Relaxed point defects in PbBiAsO5 (P-1)

Each is one defect in a periodic cell, named by the atoms that it adds and removes. Nearby atoms may have rearranged, and its site needn't be the most stable one. Unless it was free, the lattice is the bulk crystal's, which may come from another functional.

As in place of one O atom (As9Bi8O39Pb8, charge +4, atomic moments summing to 0.6 μB), loosely relaxed in r2SCAN:
64
Lattice="7.3548 -6.9696 -0.0037 8.3864 2.4663 -6.2145 8.1282 4.4925 6.2185" pbc="T T T"
O 15.003 -2.332 -5.152
O 13.504 0.01 -4.611
Pb 8.401 2.421 -4.354
As 14.904 -0.871 -4.312
O 10.321 0.226 -4.338
O 7.58 -0.368 -4.04
As 9.186 -0.954 -3.917
O 17.862 -3.027 -3.822
O 12.235 -2.993 -3.727
O 14.877 -1.23 -2.575
O 12.622 2.54 -2.568
O 9.686 -1.47 -2.391
As 11.134 3.305 -2.366
As 12.606 -3.527 -2.172
Pb 17.987 -0.114 -2.095
Pb 11.723 0.113 -2.145
O 11.38 -4.676 -1.862
O 14.16 -4.166 -1.887
Pb 5.99 0.015 -1.873
As 14.933 0.663 -1.928
O 10.073 2.05 -1.85
O 15.934 2.511 -1.386
O 18.564 -2.401 -1.233
O 6.816 -2.321 -1.18
O 12.615 -2.212 -1.022
O 19.544 -0.039 -0.363
Bi 14.713 -2.249 -0.349
Bi 13.37 5.18 -0.334
Bi 3.011 -1.714 -0.226
Bi 8.932 -1.724 -0.192
O 7.759 0.052 -0.231
O 15.1 0.076 -0.246
O 1.646 -0.006 -0.115
O 4.298 0.084 0.128
Bi 10.296 -5.208 0.234
O 10.419 -0.037 0.238
Bi 20.955 1.615 0.198
O 22.128 -0.173 0.25
Bi 9.197 1.687 0.31
Bi 15.019 2.293 0.779
O 12.461 -4.59 1.146
O 17.169 2.181 1.234
O 11.29 2.319 1.277
O 13.81 -2.201 1.664
O 7.917 -2.391 1.762
Pb 5.93 0.146 1.831
O 12.536 4.808 1.854
As 12.614 -3.302 2.242
Pb 11.915 0.016 2.209
Pb 18.11 -0.123 2.303
As 11.377 3.644 2.342
O 11.16 -2.423 2.35
O 9.901 4.48 2.445
O 14.533 1.118 2.495
O 8.389 1.249 2.461
O 13.143 -3.876 3.736
O 11.931 3.054 3.844
O 10.247 -0.137 4.021
As 8.856 0.844 4.031
As 14.923 0.741 4.115
O 16.423 -0.047 4.207
Pb 15.516 -2.563 4.254
O 13.649 -0.336 4.461
O 9.095 2.236 4.966

As in place of one O atom (As9Bi8O39Pb8, charge -2, atomic moments summing to 0.8 μB), loosely relaxed in r2SCAN:
64
Lattice="7.3548 -6.9696 -0.0037 8.3864 2.4663 -6.2145 8.1282 4.4925 6.2185" pbc="T T T"
O 10.295 0.273 -4.393
Pb 8.353 2.368 -4.218
As 15.07 -0.581 -3.982
O 13.543 0.183 -3.919
O 12.178 -3.007 -3.832
As 9.135 -0.86 -3.849
O 7.652 -0.029 -3.8
O 10.874 3.85 -3.761
O 9.758 -1.395 -2.365
O 15.447 -1.214 -2.428
O 14.093 -4.414 -2.302
As 12.595 -3.606 -2.315
As 11.177 3.271 -2.202
O 12.679 2.498 -2.074
Pb 17.874 -0.035 -2.007
Pb 6.007 0.039 -1.947
Pb 11.927 -0.003 -1.948
O 11.362 -4.695 -1.849
O 9.944 2.145 -1.844
O 7.155 -2.017 -1.724
O 15.942 2.211 -1.728
O 12.695 -2.3 -1.209
O 18.47 -2.385 -1.127
O 19.54 -0.081 -0.352
Bi 14.803 -1.717 -0.3
O 1.709 0.01 -0.321
Bi 13.359 5.138 -0.277
Bi 2.893 -1.745 -0.223
Bi 8.808 -1.659 -0.217
O 13.589 0.02 -0.194
O 7.643 0.159 -0.224
Bi 20.959 1.627 0.022
Bi 10.432 -5.28 0.247
O 10.283 0.006 0.228
O 22.098 -0.23 0.296
O 4.294 -0.079 0.331
O 16.209 -0.058 0.316
Bi 9.11 1.743 0.309
Bi 14.968 1.679 0.397
As 7.189 -4.493 0.529
O 5.237 2.383 1.045
O 11.276 2.362 1.16
O 17.095 2.297 1.327
O 13.869 -2.247 1.781
O 12.526 4.776 1.856
O 7.781 -1.72 1.967
Pb 11.997 -0.04 2.128
Pb 17.842 0.001 2.1
Pb 5.959 0.142 2.144
As 12.624 -3.341 2.196
O 11.141 -2.519 2.232
As 11.309 3.65 2.267
O 9.827 4.481 2.262
O 14.156 1.213 2.433
O 8.474 1.428 2.525
O 5.667 2.927 3.695
O 16.095 -0.125 3.798
O 11.712 3.018 3.789
Pb 15.421 -2.487 4.101
O 10.283 -0.065 4.099
As 8.819 0.803 4.07
As 14.637 0.815 4.092
O 13.385 -0.82 4.165
O 8.896 2.104 5.157

As in place of one Bi atom (As9Bi7O40Pb8, charge +2), loosely relaxed in r2SCAN:
64
Lattice="7.3548 -6.9696 -0.0037 8.3864 2.4663 -6.2145 8.1282 4.4925 6.2185" pbc="T T T"
O 14.94 -2.271 -4.652
O 10.27 0.09 -4.431
Pb 8.414 2.376 -4.195
O 7.53 -0.13 -4.065
As 9.001 -0.957 -3.98
O 18.113 -2.995 -3.766
O 13.564 0.005 -3.765
O 12.237 -2.987 -3.714
As 14.98 -0.895 -3.67
O 9.383 -1.477 -2.401
O 12.663 2.455 -2.325
As 11.215 3.339 -2.25
As 12.733 -3.638 -2.23
O 6.793 2.421 -2.237
Pb 18.104 -0.018 -2.146
Pb 11.632 0.092 -2.147
O 15.241 -1.503 -1.989
Pb 5.975 -0.091 -1.989
O 11.407 -4.636 -1.816
O 10.022 2.192 -1.805
O 16.112 2.024 -1.706
O 18.714 -2.318 -1.185
O 6.701 -2.389 -1.09
O 12.859 -2.283 -1.122
As 14.334 -1.27 -0.397
O 13.33 0.116 -0.358
Bi 2.868 -1.756 -0.299
O 1.669 -0.003 -0.256
O 19.654 0.088 -0.321
Bi 13.455 5.295 -0.299
Bi 8.805 -1.688 -0.173
O 7.568 0.03 -0.189
O 15.749 -0.374 0.242
Bi 10.432 -5.294 0.263
O 4.278 -0.086 0.283
O 22.231 -0.067 0.326
O 10.181 0.024 0.297
Bi 15.037 1.708 0.32
Bi 21.069 1.706 0.285
Bi 8.953 1.768 0.268
O 5.288 2.318 0.984
O 14.182 -2.266 1.13
O 17.069 2.161 1.201
O 11.101 2.41 1.154
O 12.568 4.771 1.742
O 11.357 -2.307 1.827
As 12.788 -3.211 1.858
Pb 5.936 0.007 1.999
Pb 11.849 0.178 2.002
O 7.912 -2.392 2.115
Pb 18.026 -0.017 2.246
As 11.322 3.697 2.243
O 17.271 -2.351 2.41
O 8.325 1.328 2.456
O 14.417 1.413 2.489
O 13.239 -3.538 3.445
O 11.79 3.037 3.743
O 10.333 -0.02 3.9
O 16.369 0.037 4.038
As 8.818 0.762 3.975
As 14.849 0.805 4.016
Pb 15.523 -2.491 4.188
O 13.711 -0.392 4.438
O 8.886 2.094 5.035

As in place of one Bi atom (As9Bi7O40Pb8, charge +1, atomic moments summing to 0.8 μB), loosely relaxed in r2SCAN:
64
Lattice="7.3548 -6.9696 -0.0037 8.3864 2.4663 -6.2145 8.1282 4.4925 6.2185" pbc="T T T"
O 14.939 -2.224 -4.745
O 10.303 0.137 -4.421
Pb 8.397 2.42 -4.203
As 9.043 -0.927 -3.984
O 7.572 -0.091 -4.038
O 13.537 0.028 -3.901
O 18.128 -3.056 -3.776
O 12.174 -3.047 -3.758
As 14.993 -0.824 -3.783
O 9.439 -1.483 -2.427
As 12.682 -3.66 -2.256
O 6.764 2.417 -2.307
O 12.695 2.435 -2.303
As 11.231 3.294 -2.256
O 15.383 -1.265 -2.143
Pb 18.005 -0.05 -2.117
Pb 11.767 0.003 -2.13
Pb 5.991 -0.057 -2.023
O 11.411 -4.728 -1.83
O 10.038 2.151 -1.81
O 16.072 2.08 -1.732
O 18.7 -2.352 -1.196
O 12.811 -2.316 -1.187
O 6.715 -2.39 -1.118
O 13.501 0.047 -0.366
Bi 2.892 -1.725 -0.284
As 14.538 -1.345 -0.334
O 1.695 0.03 -0.3
O 19.62 0.06 -0.315
Bi 13.453 5.278 -0.321
Bi 8.808 -1.702 -0.199
O 7.607 0.045 -0.236
Bi 10.45 -5.264 0.247
O 15.903 -0.286 0.349
O 22.208 -0.053 0.309
O 4.298 -0.047 0.28
O 10.21 -0.017 0.312
Bi 9.016 1.745 0.266
Bi 15.031 1.724 0.309
Bi 21.022 1.709 0.279
O 5.251 2.367 1.093
O 17.09 2.213 1.175
O 11.157 2.364 1.163
O 13.942 -2.105 1.518
O 12.525 4.772 1.772
O 7.882 -2.271 1.943
Pb 5.95 0.041 1.996
Pb 11.876 0.087 2.02
As 12.71 -3.214 2.066
O 11.218 -2.391 2.091
Pb 17.942 -0.076 2.111
As 11.316 3.661 2.254
O 9.865 4.528 2.37
O 8.353 1.368 2.46
O 14.382 1.441 2.473
O 13.135 -3.695 3.638
O 11.778 3.021 3.761
O 10.326 -0.031 3.917
O 16.32 0.003 3.975
As 8.83 0.78 3.978
As 14.819 0.808 3.988
Pb 15.515 -2.5 4.18
O 13.656 -0.363 4.412
O 8.909 2.108 5.043

As in place of one Pb atom (As9Bi8O40Pb7, charge +3), loosely relaxed in r2SCAN:
64
Lattice="7.3548 -6.9696 -0.0037 8.3864 2.4663 -6.2145 8.1282 4.4925 6.2185" pbc="T T T"
O 14.743 -2.261 -4.795
O 10.425 0.118 -4.445
As 7.801 2.442 -4.281
O 7.627 0.461 -4.236
O 13.509 0.112 -4.069
As 8.969 -0.6 -3.986
As 14.936 -0.793 -3.942
O 11.846 -2.984 -3.806
O 18.304 -2.932 -3.703
O 14.107 -4.377 -2.745
As 12.547 -3.637 -2.417
O 9.215 -0.916 -2.351
O 15.385 -1.062 -2.322
Pb 11.805 0.014 -2.179
O 12.75 2.453 -2.188
As 11.251 3.261 -2.225
Pb 17.86 -0.135 -2.15
Pb 5.86 -0.003 -1.872
O 11.594 -4.916 -1.843
O 10.091 2.066 -1.848
O 16.509 2.008 -1.715
O 6.623 -2.437 -1.29
O 12.736 -2.402 -1.283
O 11.227 4.517 -1.042
Bi 8.704 -1.769 -0.312
O 19.554 0.045 -0.286
O 1.875 0.054 -0.319
Bi 13.276 5.188 -0.265
Bi 14.755 -1.784 -0.241
Bi 3.052 -1.701 -0.195
O 7.622 0.044 -0.113
O 13.381 -0.08 0.035
O 16.152 -0.087 0.236
Bi 15.049 1.682 0.174
Bi 10.498 -5.237 0.308
O 4.472 0.053 0.276
Bi 9.112 1.658 0.278
Bi 20.826 1.771 0.268
O 10.302 -0.116 0.354
O 22.022 -0.048 0.69
O 12.67 -4.509 1.202
O 11.296 2.185 1.301
O 16.76 2.409 1.452
O 7.862 -2.317 1.724
Pb 11.965 0.028 1.745
O 12.506 4.716 1.826
O 14.183 -2.228 1.936
Pb 17.809 -0.102 1.967
O 11.49 -2.114 2.099
Pb 6.018 0.122 2.069
As 12.825 -3.201 2.269
As 11.362 3.57 2.337
O 9.851 4.337 2.329
O 13.909 1.098 2.391
O 8.448 1.396 2.448
O 10.673 0.066 3.624
O 13.013 -3.787 3.834
O 16.151 -0.04 3.777
As 14.621 0.675 3.927
As 9.123 0.791 3.876
O 11.912 3.068 3.855
Pb 15.643 -2.574 4.213
O 13.574 -0.534 4.504
O 9.201 2.057 5.001

As in place of one Pb atom (As9Bi8O40Pb7, charge +1), loosely relaxed in r2SCAN:
64
Lattice="7.3548 -6.9696 -0.0037 8.3864 2.4663 -6.2145 8.1282 4.4925 6.2185" pbc="T T T"
O 14.884 -2.244 -4.912
O 10.48 0.248 -4.398
O 7.696 0.426 -4.276
As 7.892 2.365 -4.303
As 9.072 -0.617 -4.025
As 15.061 -0.876 -3.904
O 13.607 0 -3.887
O 12.005 -3.003 -3.817
O 10.934 3.887 -3.798
O 14.18 -4.465 -2.767
As 12.656 -3.676 -2.413
O 15.569 -1.4 -2.377
O 9.173 -1.074 -2.412
As 11.226 3.237 -2.266
O 12.705 2.392 -2.184
Pb 17.938 -0.036 -2.099
Pb 11.955 -0.011 -2.038
Pb 5.861 -0.134 -1.871
O 11.672 -4.929 -1.843
O 10.009 2.139 -1.823
O 16.024 2.145 -1.783
O 12.867 -2.451 -1.276
O 18.662 -2.394 -1.183
O 6.604 -2.431 -1.072
O 1.793 0.047 -0.382
O 19.7 0.067 -0.385
Bi 2.912 -1.732 -0.281
O 13.626 0.004 -0.28
Bi 13.325 5.172 -0.299
Bi 8.773 -1.7 -0.244
Bi 14.871 -1.719 -0.224
O 7.545 0.033 -0.134
O 4.411 -0.078 0.199
Bi 20.943 1.772 0.242
Bi 10.515 -5.307 0.266
O 16.22 -0.008 0.338
Bi 9.064 1.696 0.274
Bi 14.981 1.711 0.259
O 10.201 -0.084 0.354
O 22.121 -0.066 0.644
O 5.291 2.332 1.181
O 11.168 2.358 1.156
O 17.018 2.486 1.236
O 7.911 -2.268 1.813
O 13.876 -2.173 1.839
O 12.373 4.857 1.755
Pb 11.931 -0.023 2.007
Pb 17.814 0.052 2.038
Pb 6.022 0.031 2.053
O 11.192 -2.49 2.235
As 11.231 3.683 2.222
As 12.679 -3.318 2.255
O 17.086 -2.477 2.275
O 8.409 1.425 2.482
O 14.325 1.414 2.493
O 11.737 3.107 3.737
O 5.747 3.055 3.793
O 10.332 -0.018 3.99
O 16.287 0.028 3.984
As 8.846 0.809 4.004
As 14.764 0.789 4.007
Pb 15.556 -2.522 4.169
O 13.632 -0.423 4.442
O 8.924 2.131 5.079
